Computed properties of PtAl4Si (P4/mmm)

PtAl4Si was derived from PtAl4Ge (P4/mmm; itself a constructed crystal) by replacing Ge by Si.

r2SCAN: meta-GGA DFT (our DFT code), gave the structure
HSE06: hybrid DFT (our DFT code), relaxed for itself

Computing times, on virtual CPUs of a shared Intel Xeon server
Method | k-points | One run
r2SCAN (our DFT code) | 9×9×6 | 48 s on 1 CPU
r2SCAN+rVV10 (VASP) | 9×9×6 | not given
mBEEF (VASP) | 9×9×6 | not given
HSE06 (our DFT code) | 7×7×5 | 60 s on 2 CPUs
HSE12s (our DFT code) | 7×7×5 | 66 s on 2 CPUs
One run is the wall time to compute the 6-atom cell from scratch, at fixed geometry with those k-points, plus any analysis of its bands, orbitals and charges, which differs between methods.

The plasma energy is the unscreened one, from the bands' slopes on the Fermi surface, which was sampled on a fine grid of its own, and not on the k-mesh. It is not the plasmon's energy, which is shifted by transitions between bands. Among metals that have been measured, Drude fits to optical data mostly come within 10% of such values for simple and noble metals. They are up to about 40% lower for transition metals and their compounds, and lower still for strongly correlated ones. The mean over directions is a root mean square. Spin-orbit coupling can matter with Pt: in tests on metals with 5d elements, it lowered the plasma energy by 5% typically and 17% at most. The resistivity is only the part that phonons cause in a perfect, ordered crystal, by the Boltzmann equation with harmonic phonons and no thermal expansion. In tests, half of 74 compounds measured 1.1 to 2 times r2SCAN's value, or 1.2 to 2.1 times PBEsol's, in part from their defects. A quarter measured more, carbides often several times as much, and a few about a third less than was computed. Spin-orbit coupling is left out, and can matter with Pt: in tests with Ta, W, Re, Ir and Pt, leaving it out put the resistivity 4 to 36% low. The mean over directions is the inverse of the mean conductivity, and is near a polycrystal's value. HSE06 tends to make a metal's bands too wide and its moments too large, so a GGA is often nearer to measurement.

The crystal is tetragonal (P4/mmm). Its primitive cell in fractional coordinates:
a, b, c = 4.247, 4.247, 5.781 Å; α, β, γ = 90°, 90°, 90°
Al 0 0.5 0.2394
Al 0 0.5 0.7606
Al 0.5 0 0.2394
Al 0.5 0 0.7606
Si 0.5 0.5 0.5
Pt 0 0 0

Property | r2SCAN | HSE06
Formation energy (eV/atom) | −0.507 | −0.539
Volume per atom (Å³) | 17.38 | 17.39
Resistivity from phonons at 300 K (mean over directions), in μΩ cm | 19.4 | n/a
Drude plasma energy (mean over directions), in eV | 4.64 | n/a

It has no band gap in r2SCAN. It has none in HSE06 or HSE12s either.

At 0 K, r2SCAN finds no imaginary vibration in a supercell of 108 atoms.